Relaxed point defects in TiGeSi10N16 (Pm)

Each is one defect in a periodic cell, named by the atoms that it adds and removes. Nearby atoms may have rearranged, and its site needn't be the most stable one. Unless it was free, the lattice is the bulk crystal's, which may come from another functional.

Ti in place of one N atom (Ge4N63Si40Ti5, charge +4, atomic moments summing to 0.9 μB), loosely relaxed in r2SCAN:
112
Lattice="3.8685 5.8805 -6.6223 3.8685 -5.8805 -6.6223 -11.6719 0 -6.6357" pbc="T T T"
Ge -3.606 0.004 -17.341
N -3.731 -0.095 -15.492
N -0.983 -0.001 -15.497
N -3.825 2.879 -15.494
N 3.81 0.024 -15.4
Ti -5.521 0.158 -15.189
N -6.768 -1.302 -15.011
Ti -5.538 -2.854 -14.892
Ti -5.648 2.96 -14.942
Si 2.203 0.013 -14.742
Si -2.369 -2.97 -14.448
Si -2.336 -0.029 -14.429
Si 5.18 0.038 -14.355
Si -2.397 2.926 -14.443
N -2.384 -1.492 -13.495
N -2.401 1.451 -13.504
Ti -7.646 -0.255 -13.28
N -5.379 0.026 -13.18
N -5.24 2.953 -13.094
N -5.159 -2.936 -13.047
N 2.356 0.013 -12.998
Si -5.141 -1.454 -12.186
Si -5.179 1.487 -12.196
Si -5.139 -4.388 -12.1
Si 2.35 -1.459 -12.073
Si 2.348 1.482 -12.063
Si -5.155 4.404 -12.123
Si -2.215 -1.48 -11.751
Si -2.228 1.467 -11.756
Si -2.196 -4.413 -11.728
Si 5.349 1.5 -11.653
Si -2.204 4.398 -11.732
Si 5.35 -1.432 -11.647
N -6.799 -1.408 -11.507
N -6.817 1.413 -11.516
N -6.675 -4.373 -11.306
N -1.395 -2.931 -11.262
N -1.411 -0.002 -11.295
N -1.401 2.92 -11.268
N -6.685 4.39 -11.327
N -3.842 -1.432 -11.087
N -3.861 1.45 -11.105
N -3.809 4.382 -11.063
N -3.795 -4.39 -11.045
N 0.996 -1.454 -10.979
N 3.748 -1.433 -11.003
N 6.159 0.041 -10.996
N 0.989 1.473 -10.984
N 3.754 1.486 -10.993
Ge -7.562 -2.921 -10.711
Ge -7.558 2.932 -10.721
Si 0.17 -2.931 -10.504
Ge -7.513 0.021 -10.524
Si 0.151 0.009 -10.54
Si 0.165 2.944 -10.512
Si -4.06 -1.467 -9.35
Si -4.052 1.476 -9.36
Si -4.038 -4.403 -9.333
Si 3.432 -1.456 -9.328
Si 3.531 1.552 -9.292
Si -4.03 4.407 -9.342
N -4.898 -2.935 -8.899
N -4.888 0.005 -8.901
N -7.612 2.83 -8.896
N -4.861 2.94 -8.886
N -0.067 -2.917 -8.773
N 2.674 -2.914 -8.808
N -7.63 -0.081 -8.765
N -0.083 0.015 -8.807
N -0.044 2.961 -8.778
N -10.448 1.558 -8.695
N 2.752 2.996 -8.743
N -2.488 -4.399 -8.571
N -2.502 -1.467 -8.598
N 2.771 0.07 -8.625
N -2.487 1.483 -8.618
N -2.474 4.421 -8.587
Ti -9.445 0.06 -8.17
Si -1.675 -2.932 -8.121
Si -1.696 0.009 -8.14
Si -1.663 2.952 -8.128
Si -6.208 -0.016 -7.763
Si 1.307 -2.928 -7.74
Si 1.228 0.06 -7.732
Si 1.319 3.001 -7.723
N -6.221 -1.498 -6.856
N -6.206 1.462 -6.85
N 1.388 -4.383 -6.756
N 1.464 -1.426 -6.789
N 1.392 1.518 -6.776
N 1.386 4.465 -6.752
N -1.512 -2.929 -6.381
N -1.518 0.013 -6.406
N -1.515 2.951 -6.387
N -9.046 0.013 -6.349
Si -1.532 -1.454 -5.458
Si -1.52 1.479 -5.45
Si 1.473 -1.449 -5.033
Si 1.483 1.518 -5.037
N 2.44 0.023 -4.738
N -5.262 -0.009 -4.644
N 2.283 -2.919 -4.504
N 2.289 2.988 -4.508
N -2.884 -1.466 -4.371
N -0.126 -1.429 -4.426
N -2.888 1.479 -4.379
N -0.112 1.475 -4.409
Si -3.699 0.008 -3.884
Si -0.394 -1.399 -2.719
Si -0.388 1.505 -2.702
N -1.167 0.045 -2.162
N 1.232 -1.394 -2.129

Ti in place of one N atom (Ge4N63Si40Ti5, charge -2, atomic moments summing to 0.8 μB), loosely relaxed in r2SCAN:
112
Lattice="3.8685 5.8805 -6.6223 3.8685 -5.8805 -6.6223 -11.6719 0 -6.6357" pbc="T T T"
Ge -3.641 0.006 -17.27
N -3.693 -0.013 -15.469
N -0.953 -0.001 -15.454
N 3.79 0.003 -15.413
Ti -5.593 0.193 -15.088
Ti -5.592 2.738 -15.053
Ti -5.58 -2.923 -14.827
Si 2.193 0.001 -14.752
Si -2.398 -2.938 -14.422
Si -2.376 0.002 -14.432
Si 5.182 0.008 -14.373
Si -2.38 2.94 -14.432
N -2.326 -1.465 -13.465
Ti -7.254 1.423 -13.487
N -2.323 1.471 -13.459
N -5.141 -2.918 -12.951
N -5.26 0.047 -13.029
N 2.322 0 -13.017
N -5.251 2.893 -13.022
Si -5.173 -4.402 -12.119
Si 2.353 -1.473 -12.078
Si -5.2 -1.428 -12.142
Si -5.096 1.468 -12.104
Si 2.366 1.47 -12.065
Si -5.199 4.372 -12.142
Si -2.228 -4.41 -11.727
Si -2.232 -1.465 -11.732
Si 5.353 -1.478 -11.665
Si -2.197 1.471 -11.73
Si -2.231 4.407 -11.732
Si 5.38 1.471 -11.63
N -6.691 -4.408 -11.312
N -6.692 -1.459 -11.278
N -1.396 -0.002 -11.257
N -6.696 1.467 -11.293
N -1.396 2.944 -11.255
N -6.696 4.401 -11.293
N -1.415 -2.936 -11.249
N 6.187 -0.019 -11.155
N 3.73 -1.484 -11.053
N -3.822 -1.43 -11.05
N -3.823 4.374 -11.052
N -3.808 -4.411 -11.032
N 0.957 -1.474 -11.034
N -3.779 1.47 -11.016
N 0.963 1.47 -11.033
N 3.753 1.47 -11.036
Ge -7.516 -2.946 -10.647
Ge -7.544 -0.01 -10.612
Ge -7.539 2.95 -10.622
Si 0.156 -2.939 -10.516
Si 0.17 0 -10.519
Si 0.171 2.941 -10.52
Si -4.041 -4.41 -9.33
Si -4.058 -1.466 -9.345
Si 3.464 -1.48 -9.318
Si -4.055 1.471 -9.313
Si 3.579 1.466 -9.285
Si -4.052 4.408 -9.344
N 2.621 -2.955 -8.866
N 2.604 -0.01 -8.878
N 2.625 2.951 -8.866
N -7.572 -2.924 -8.844
N -4.827 -2.94 -8.834
N -0.082 -2.94 -8.792
N -7.627 0.012 -8.825
N -4.861 0.002 -8.842
N -0.094 0.007 -8.798
N -7.606 2.928 -8.835
N -4.851 2.941 -8.839
N -0.086 2.937 -8.797
N -2.476 -4.41 -8.585
N -2.489 -1.47 -8.594
N 4.971 -1.424 -8.622
N -2.49 1.47 -8.578
N -2.482 4.411 -8.597
Ti -9.475 -0.002 -8.189
Si -1.678 -2.939 -8.13
Si -1.686 -0.003 -8.138
Si -1.681 2.943 -8.138
Si 1.31 -2.95 -7.751
Si -6.277 0 -7.8
Si 1.297 -0.011 -7.773
Si 1.306 2.953 -7.771
N 1.362 -4.412 -6.775
N -6.199 -1.472 -6.843
N 1.339 -1.474 -6.802
N -6.196 1.471 -6.839
N 1.404 1.472 -6.81
N 1.346 4.415 -6.797
N -1.546 -2.941 -6.395
N -1.558 -0.002 -6.407
N -1.557 2.941 -6.408
N -9.019 -0.012 -6.328
Si -1.514 -1.468 -5.455
Si -1.535 1.47 -5.47
Si 1.488 -1.463 -5.051
Si 1.48 1.47 -5.04
N 2.322 -2.92 -4.551
N -5.282 -0.004 -4.627
N 2.337 0.007 -4.619
N 2.332 2.933 -4.604
N -0.149 1.469 -4.459
N -2.908 -1.467 -4.409
N -0.134 -1.459 -4.434
N -2.922 1.47 -4.417
Si -3.711 -0.001 -3.893
Si -0.391 -1.464 -2.699
Si -0.405 1.468 -2.728
N -1.241 0.006 -2.241
N 1.142 1.463 -2.105
N 1.134 -1.507 -2.026

Si in place of one N atom (Ge4N63Si41Ti4, charge +1, atomic moments summing to 1.5 μB), loosely relaxed in r2SCAN:
112
Lattice="3.8685 5.8805 -6.6223 3.8685 -5.8805 -6.6223 -11.6719 0 -6.6357" pbc="T T T"
Ge -3.686 0.002 -17.295
N -3.792 -0.005 -15.468
N -1.011 -0.008 -15.491
N 3.793 -0.009 -15.412
Ti -5.586 2.724 -15.257
Ti -5.601 -2.924 -14.852
Ti -5.612 0.124 -14.888
Si 2.193 -0.008 -14.751
Si -2.375 -2.948 -14.404
Si -2.403 -0.006 -14.434
Si 5.173 -0.009 -14.366
Si -2.368 2.941 -14.439
N -2.353 -1.47 -13.473
N -2.38 1.471 -13.478
Si -7.201 2.453 -13.259
N -5.341 2.898 -13.072
N -5.178 -2.952 -13.004
N -5.162 -0.001 -13.021
N 2.332 -0.009 -13.017
Si -5.162 -4.431 -12.128
Si -5.157 -1.477 -12.129
Si 2.349 -1.479 -12.076
Si -5.081 1.437 -12.12
Si 2.349 1.461 -12.07
Si -5.183 4.401 -12.131
Si -2.215 -4.421 -11.733
Si -2.213 -1.476 -11.732
Si 5.343 -1.48 -11.665
Si -2.188 1.465 -11.74
Si 5.353 1.451 -11.675
Si -2.219 4.404 -11.747
N -6.752 1.508 -11.45
N -6.679 -4.43 -11.31
N -1.404 -2.947 -11.265
N -6.683 -1.449 -11.329
N -1.397 -0.006 -11.261
N -1.395 2.94 -11.28
N -6.7 4.394 -11.288
N 6.174 -0.008 -11.168
N -3.814 -4.433 -11.053
N -3.811 -1.468 -11.05
N -3.829 4.367 -11.071
N 0.973 -1.478 -11.012
N 3.734 -1.481 -11.038
N -3.791 1.481 -11.034
N 0.961 1.462 -11.029
N 3.752 1.457 -11.043
Ge -7.488 -2.938 -10.704
Ge -7.571 -0.004 -10.704
Ge -7.579 2.964 -10.581
Si 0.165 -2.948 -10.517
Si 0.175 -0.006 -10.515
Si 0.173 2.934 -10.519
Si -4.047 -4.422 -9.338
Si -4.038 -1.475 -9.334
Si 3.476 -1.471 -9.323
Si -4.04 1.463 -9.311
Si 3.557 1.472 -9.302
Si -4.06 4.401 -9.343
N -7.587 -2.923 -8.877
N -4.844 -2.946 -8.855
N -7.623 0.046 -8.89
N -4.863 -0.005 -8.865
N -4.873 2.928 -8.863
N 2.624 2.922 -8.865
N -0.068 -2.95 -8.791
N 2.686 -2.946 -8.807
N -0.055 -0.007 -8.788
N 2.708 0.006 -8.786
N -7.629 2.925 -8.8
N -0.087 2.937 -8.798
N 5.054 -1.426 -8.662
N -10.48 1.428 -8.656
N -2.485 -4.42 -8.593
N -2.474 -1.475 -8.594
N -2.479 1.46 -8.588
N -2.498 4.405 -8.598
Ti -9.45 -0.082 -8.266
Si -1.669 -2.951 -8.129
Si -1.657 -0.008 -8.128
Si -1.679 2.937 -8.129
Si -6.265 0.002 -7.823
Si 1.291 2.93 -7.754
Si 1.314 -2.948 -7.748
Si 1.326 -0.004 -7.738
N -6.247 -1.472 -6.867
N -6.217 1.459 -6.85
N 1.375 -4.414 -6.787
N 1.376 -1.487 -6.78
N 1.355 1.469 -6.78
N 1.36 4.398 -6.787
N -1.534 -2.949 -6.394
N -9.046 -0.025 -6.407
N -1.535 -0.006 -6.395
N -1.544 2.933 -6.395
Si -1.521 -1.477 -5.459
Si -1.525 1.463 -5.452
Si 1.473 -1.481 -5.042
Si 1.462 1.465 -5.035
N -5.277 -0.014 -4.64
N 2.294 -0.01 -4.555
N 2.301 -2.96 -4.457
N 2.292 2.93 -4.512
N -2.897 -1.474 -4.396
N -0.133 -1.474 -4.419
N -2.907 1.461 -4.398
N -0.141 1.462 -4.406
Si -3.706 -0.009 -3.893
Si -0.436 -1.488 -2.715
Si -0.398 1.457 -2.692
N -1.206 -0.009 -2.197
N 1.124 -1.589 -1.993

Si in place of one N atom (Ge4N63Si41Ti4, charge +3), loosely relaxed in r2SCAN:
112
Lattice="3.8685 5.8805 -6.6223 3.8685 -5.8805 -6.6223 -11.6719 0 -6.6357" pbc="T T T"
Ge -3.597 0.031 -17.419
N -3.509 0.267 -15.584
N -3.875 -2.607 -15.455
N -0.879 0.028 -15.496
N 3.813 -0.001 -15.428
Ti -5.094 -0.282 -14.923
Ti -5.548 2.702 -14.902
Ti -5.692 -2.961 -14.845
Si 2.197 0.004 -14.814
Si -2.407 -2.837 -14.449
Si 5.182 -0.031 -14.369
Si -2.214 0.1 -14.43
Si -2.36 3.007 -14.447
N -2.325 -1.374 -13.498
N -2.286 1.546 -13.48
N 2.305 -0.011 -13.063
N -5.169 2.914 -13.067
N -5.164 -2.917 -13.046
N -5.161 0.014 -13.046
Si -5.141 -4.407 -12.168
Si 2.406 1.474 -12.227
Si -5.143 4.401 -12.17
Si -5.152 -1.47 -12.108
Si 2.359 -1.47 -12.092
Si -5.143 1.489 -12.105
Si -2.198 -4.357 -11.777
Si -2.185 -1.417 -11.755
Si -2.186 4.454 -11.772
Si 5.378 1.44 -11.651
Si -2.186 1.523 -11.743
Si 5.371 -1.492 -11.648
N -6.683 -4.359 -11.402
N -1.373 -2.889 -11.292
N -6.672 -1.446 -11.304
N -1.337 0.059 -11.297
N -1.34 2.972 -11.286
N -6.664 4.404 -11.348
N -6.638 1.505 -11.231
N -3.795 -4.375 -11.094
N -3.784 -1.425 -11.073
N 6.191 -0.027 -11.079
N 3.73 1.441 -11.09
N -3.78 1.494 -11.062
N -3.787 4.406 -11.097
N 1.014 -1.452 -10.983
N 3.75 -1.463 -11.028
N 1.182 1.48 -10.833
Ge -7.525 -2.921 -10.684
Ge -7.538 0.025 -10.685
Ge -7.544 2.973 -10.669
Si 0.181 -2.931 -10.52
Si 0.17 -0.021 -10.488
Si 0.173 3.01 -10.477
Si 2.725 1.476 -9.737
Si -4.011 -4.368 -9.384
Si 3.404 -1.526 -9.355
Si -4.05 -1.433 -9.357
Si -4.024 4.419 -9.384
Si -4.063 1.502 -9.347
N -4.863 -2.912 -8.908
N -4.863 0.032 -8.879
N -7.628 0.154 -8.867
N -4.903 2.98 -8.905
N 2.666 -2.993 -8.813
N -0.057 -2.923 -8.795
N -7.643 -2.833 -8.847
N -0.09 0.009 -8.781
N 2.634 0.005 -8.792
N -0.067 2.937 -8.77
N 2.639 2.889 -8.795
N -10.465 -1.668 -8.666
N -2.453 -4.383 -8.636
N -2.485 -1.445 -8.617
N -2.5 1.493 -8.59
N -2.464 4.404 -8.635
N 4.853 -1.316 -8.389
Ti -9.423 -0.118 -8.285
Si -1.668 -2.91 -8.177
Si -1.707 0.021 -8.126
Si -1.681 2.948 -8.128
Si -6.252 0.072 -7.83
Si 1.304 -2.975 -7.732
Si 1.214 -0.028 -7.665
Si 1.277 2.929 -7.683
Si 4.245 0.216 -7.426
N -6.206 -1.408 -6.884
N -6.243 1.557 -6.895
N 1.356 -4.447 -6.771
N 1.365 -1.504 -6.763
N 1.363 4.399 -6.758
N 1.322 1.449 -6.749
N -1.56 -2.917 -6.431
N -9.028 -0.005 -6.431
N -1.522 0.007 -6.396
N -1.526 2.947 -6.394
Si -1.511 -1.456 -5.454
Si -1.509 1.476 -5.45
Si 1.487 -1.504 -5.009
Si 1.477 1.44 -5.003
N -5.25 0.047 -4.68
N 2.304 -2.985 -4.505
N 2.299 -0.03 -4.51
N 2.295 2.921 -4.509
N -0.133 -1.518 -4.402
N -2.878 -1.446 -4.385
N -0.136 1.45 -4.397
N -2.882 1.489 -4.393
Si -3.694 0.031 -3.91
Si -0.374 -1.538 -2.683
Si -0.41 1.404 -2.693
N -1.17 -0.069 -2.164
N 1.175 1.388 -2.02

Si in place of one N atom (Ge4N63Si41Ti4, charge +5), loosely relaxed in r2SCAN:
112
Lattice="3.8685 5.8805 -6.6223 3.8685 -5.8805 -6.6223 -11.6719 0 -6.6357" pbc="T T T"
Ge -3.676 0.05 -17.4
N -0.863 0.048 -15.537
N -3.597 0.144 -15.505
N -3.827 -2.758 -15.435
N 3.803 0.01 -15.429
N -6.601 -1.284 -15.149
Ti -5.774 -3.061 -14.997
Ti -5.616 2.72 -14.89
Si 2.196 0.023 -14.817
Si -2.319 -2.94 -14.471
Si -2.129 0.179 -14.465
Ti -4.286 -1.065 -14.423
Si 5.162 -0.015 -14.365
Si -6.712 0.252 -14.388
Si -2.376 3.014 -14.45
N -2.449 -1.356 -13.536
N -2.284 1.553 -13.48
N -5.229 -2.849 -13.108
N -5.417 -0.009 -13.068
N 2.289 0.007 -13.071
N -5.24 2.933 -13.051
Si -5.179 -4.372 -12.174
Si 2.393 1.489 -12.228
Si 2.351 -1.454 -12.101
Si -5.204 1.505 -12.099
Si -5.173 4.422 -12.139
Si -5.306 -1.495 -12.01
Si -2.2 -4.363 -11.768
Si -2.183 4.452 -11.772
Si 5.353 -1.454 -11.653
Si -2.234 -1.413 -11.697
Si -2.194 1.528 -11.735
Si 5.354 1.457 -11.687
N -6.686 -4.347 -11.331
N -1.389 -2.873 -11.322
N -1.356 0.05 -11.307
N -6.712 1.493 -11.261
N -1.352 2.969 -11.28
N -6.673 4.432 -11.272
N -6.774 -1.454 -11.219
N 6.19 0.01 -11.186
N -3.812 -4.33 -11.125
N -3.86 -1.404 -11.085
N -3.815 1.467 -11.096
N 3.721 1.453 -11.095
N -3.793 4.403 -11.109
N 1.008 -1.44 -10.995
N 3.74 -1.435 -11.032
N 1.176 1.482 -10.831
Ge -7.565 2.983 -10.696
Ge -7.605 -2.944 -10.641
Ge -7.608 0.037 -10.633
Si 0.179 -2.911 -10.532
Si 0.177 -0.016 -10.486
Si 0.175 3.016 -10.472
Si 2.735 1.487 -9.727
Si -3.995 -4.329 -9.412
Si -4.037 1.485 -9.36
Si -3.992 4.429 -9.405
Si 3.468 -1.473 -9.347
Si -4.057 -1.421 -9.337
N -4.876 -2.9 -8.908
N -4.875 0.042 -8.883
N -4.857 2.983 -8.909
N -7.683 -2.922 -8.808
N -0.045 -2.899 -8.811
N 2.734 -2.938 -8.776
N -0.046 0.023 -8.773
N -7.657 0.134 -8.821
N -0.067 2.948 -8.769
N 2.632 2.908 -8.803
N -2.449 -4.361 -8.665
N -2.471 -1.429 -8.656
N 2.746 0.037 -8.718
N -2.477 1.496 -8.628
N -2.463 4.42 -8.642
Si -1.654 -2.896 -8.185
Ti -9.444 -0.148 -8.245
Si -1.674 0.03 -8.138
Si -1.675 2.961 -8.137
Si -6.25 0.052 -7.821
Si 1.315 -2.939 -7.741
Si 1.278 -0.006 -7.655
Si 1.278 2.947 -7.688
N -6.218 -1.416 -6.885
N -6.214 1.53 -6.886
N 1.337 -4.414 -6.796
N 1.377 -1.485 -6.758
N 1.357 4.407 -6.757
N 1.363 1.478 -6.739
N -1.574 -2.904 -6.442
N -9.075 0.014 -6.404
N -1.541 0.021 -6.41
N -1.545 2.962 -6.405
Si -1.531 -1.442 -5.468
Si -1.535 1.491 -5.472
Si 1.46 -1.49 -5.013
Si 1.446 1.458 -5.001
N -5.263 0.049 -4.672
N 2.259 -2.977 -4.485
N 2.274 -0.01 -4.52
N -0.154 -1.495 -4.411
N -2.894 -1.437 -4.394
N -2.893 1.503 -4.391
N -0.165 1.473 -4.412
N 2.251 2.944 -4.405
Si -3.699 0.037 -3.904
Si -0.41 -1.521 -2.701
Si -0.476 1.413 -2.725
N -1.204 -0.056 -2.177
N 1.187 -1.663 -2.038
N 1.113 1.315 -2.035

Si in place of one N atom (Ge4N63Si41Ti4, charge -1, atomic moments summing to 1.3 μB), loosely relaxed in r2SCAN:
112
Lattice="3.8685 5.8805 -6.6223 3.8685 -5.8805 -6.6223 -11.6719 0 -6.6357" pbc="T T T"
Ge -3.688 0.002 -17.252
N -3.804 0.003 -15.438
N -1.01 0.001 -15.446
N 3.795 0.002 -15.441
Ti -5.589 -2.879 -14.852
Si 2.201 0.003 -14.761
Ti -5.65 0.17 -14.786
Ti -5.65 2.769 -14.787
Si -2.409 -2.942 -14.426
Si -2.431 0 -14.416
Si 5.184 -0.001 -14.401
Si -2.432 2.941 -14.416
N -2.367 -1.478 -13.467
N -2.368 1.471 -13.456
Si -7.392 1.467 -13.408
N -5.181 -2.946 -12.989
N 2.347 0.002 -13.029
N -5.05 -0.036 -12.944
N -5.051 2.974 -12.945
Si -5.194 -4.411 -12.097
Si -5.155 -1.49 -12.08
Si 2.364 -1.471 -12.092
Si -5.066 1.47 -12.129
Si 2.371 1.469 -12.077
Si -5.155 4.429 -12.081
Si -2.239 -4.411 -11.73
Si -2.227 -1.476 -11.729
Si 5.363 -1.466 -11.704
Si -2.204 1.47 -11.725
Si 5.379 1.47 -11.713
Si -2.227 4.417 -11.729
N -6.706 1.47 -11.416
N -1.407 -2.947 -11.27
N -6.669 -1.478 -11.253
N -1.401 -0.008 -11.273
N -1.401 2.948 -11.273
N -6.669 4.418 -11.254
N -6.686 -4.41 -11.244
N 6.199 0.001 -11.235
N 0.969 -1.475 -11.051
N 3.752 -1.477 -11.066
N 0.959 1.47 -11.062
N 3.774 1.469 -11.065
N -3.828 -4.411 -11.029
N -3.803 -1.498 -11.006
N -3.78 1.469 -10.998
N -3.803 4.437 -11.007
Ge -7.556 -0.016 -10.673
Ge -7.556 2.956 -10.674
Ge -7.556 -2.942 -10.629
Si 0.167 -2.943 -10.542
Si 0.173 -0.002 -10.543
Si 0.173 2.943 -10.543
Si -4.07 -4.411 -9.315
Si -4.059 -1.477 -9.304
Si 3.474 -1.458 -9.349
Si -4.046 1.47 -9.301
Si 3.573 1.47 -9.318
Si -4.059 4.418 -9.305
N 2.673 -2.941 -8.851
N -7.631 0.027 -8.863
N 2.624 0.002 -8.903
N -7.631 2.915 -8.864
N 2.624 2.939 -8.903
N -7.673 -2.942 -8.816
N -4.878 -2.941 -8.824
N -0.074 -2.94 -8.818
N -4.865 0.003 -8.835
N -0.087 -0.007 -8.826
N -4.865 2.938 -8.835
N -0.087 2.949 -8.826
N 5.024 -1.41 -8.655
N -10.472 1.47 -8.652
N -2.489 -4.41 -8.592
N -2.488 -1.472 -8.575
N -2.483 1.47 -8.573
N -2.488 4.413 -8.575
Ti -9.458 -0.062 -8.23
Si -1.667 -2.943 -8.138
Si -1.669 -0.002 -8.135
Si -1.67 2.942 -8.135
Si 1.315 -2.938 -7.779
Si -6.278 0.003 -7.803
Si 1.298 0.005 -7.79
Si 1.298 2.937 -7.79
N 1.36 -4.41 -6.831
N -6.236 -1.461 -6.845
N 1.355 -1.465 -6.827
N -6.241 1.471 -6.846
N 1.255 1.471 -6.827
N 1.354 4.407 -6.827
N -1.521 -2.944 -6.406
N -9.05 0.004 -6.367
N -1.529 -0.001 -6.406
N -1.53 2.939 -6.406
Si -1.504 -1.471 -5.47
Si -1.499 1.469 -5.464
Si 1.495 -1.475 -5.081
Si 1.485 1.47 -5.088
N 2.33 -2.942 -4.612
N -5.275 0.006 -4.647
N 2.313 0.001 -4.592
N 2.313 2.939 -4.592
N -2.9 -1.466 -4.429
N -0.117 -1.466 -4.443
N -2.897 1.47 -4.423
N -0.116 1.469 -4.424
Si -3.702 0.002 -3.92
Si -0.394 -1.483 -2.726
Si -0.373 1.47 -2.708
N -1.195 0.001 -2.229
N 1.156 -1.531 -2.033

Si in place of one N atom (Ge4N63Si41Ti4, charge -3), loosely relaxed in r2SCAN:
112
Lattice="3.8685 5.8805 -6.6223 3.8685 -5.8805 -6.6223 -11.6719 0 -6.6357" pbc="T T T"
Ge -3.681 -0.002 -17.232
N -3.797 -0.014 -15.431
N -1.002 0.002 -15.437
N 3.79 0.005 -15.444
Ti -5.598 -2.85 -14.872
Si 2.197 0.006 -14.76
Ti -5.671 0.163 -14.717
Ti -5.699 2.741 -14.729
Si -2.429 -2.941 -14.447
Si -2.442 -0.002 -14.415
Si 5.184 0.001 -14.403
Si -2.45 2.941 -14.416
N -2.348 -1.485 -13.467
N -2.338 1.47 -13.455
Si -7.432 1.445 -13.418
N -5.167 -2.945 -12.991
N 2.343 0.008 -13.027
N -4.947 -0.039 -12.91
N -4.96 2.974 -12.922
Si -5.204 -4.412 -12.113
Si -5.139 -1.489 -12.082
Si 2.359 -1.47 -12.097
Si -5.065 1.47 -12.125
Si 2.388 1.47 -12.057
Si -5.142 4.424 -12.091
Si -2.249 -4.411 -11.743
Si -2.227 -1.479 -11.733
Si 5.363 -1.465 -11.699
Si -2.203 1.47 -11.726
Si 5.388 1.471 -11.702
Si -2.228 4.418 -11.735
N -1.405 -2.954 -11.274
N -1.395 -0.012 -11.274
N 6.214 -0.003 -11.269
N -6.597 1.47 -11.277
N -1.395 2.952 -11.275
N -6.649 4.428 -11.253
N -6.686 -4.41 -11.24
N -6.645 -1.49 -11.244
N 0.96 -1.479 -11.061
N 3.74 -1.472 -11.081
N 0.953 1.47 -11.07
N -3.832 -4.413 -11.032
N -3.787 -1.52 -10.99
N -3.756 1.472 -10.987
N 3.786 1.47 -11.044
N -3.791 4.454 -10.997
Ge -7.54 -0.008 -10.723
Ge -7.539 2.948 -10.72
Ge -7.551 -2.939 -10.604
Si 0.164 -2.945 -10.546
Si 0.176 -0.002 -10.539
Si 0.176 2.944 -10.539
Si 3.462 -1.447 -9.359
Si -4.078 -4.41 -9.32
Si -4.064 -1.48 -9.3
Si -4.051 1.47 -9.309
Si 3.589 1.479 -9.262
Si -4.063 4.419 -9.304
N 2.576 0.002 -8.952
N 2.566 2.95 -8.958
N 2.658 -2.941 -8.865
N -7.631 0.012 -8.894
N -7.63 2.93 -8.892
N -7.679 -2.932 -8.803
N -4.875 -2.943 -8.815
N -0.078 -2.94 -8.82
N -4.855 0.001 -8.822
N -0.097 -0.01 -8.826
N -4.854 2.94 -8.823
N -0.101 2.953 -8.827
N 5.003 -1.406 -8.694
N -2.49 -4.409 -8.594
N -2.49 -1.475 -8.562
N -10.479 1.472 -8.635
N -2.487 1.469 -8.564
N -2.49 4.416 -8.566
Ti -9.469 -0.086 -8.255
Si -1.67 -2.945 -8.136
Si -1.676 0 -8.134
Si -1.678 2.941 -8.135
Si 1.316 -2.935 -7.779
Si -6.299 0.002 -7.826
Si 1.299 0.007 -7.793
Si 1.295 2.939 -7.795
N -6.247 1.47 -6.858
N 1.345 -4.408 -6.831
N -6.221 -1.455 -6.847
N 1.342 -1.462 -6.828
N 1.209 1.474 -6.835
N 1.34 4.407 -6.83
N -1.524 -2.948 -6.403
N -9.038 0.003 -6.373
N -1.54 0 -6.405
N -1.543 2.94 -6.406
Si -1.509 -1.47 -5.472
Si -1.488 1.47 -5.461
Si 1.493 -1.473 -5.074
Si 1.509 1.471 -5.099
N -5.275 0.012 -4.652
N 2.343 -2.936 -4.641
N 2.291 2.947 -4.557
N -0.128 -1.467 -4.455
N 2.286 -0.005 -4.548
N -2.91 -1.46 -4.441
N -2.897 1.47 -4.428
N -0.109 1.471 -4.429
Si -3.705 0.006 -3.925
Si -0.405 -1.488 -2.732
Si -0.359 1.473 -2.707
N -1.209 0.007 -2.242
N 1.136 -1.537 -2.062
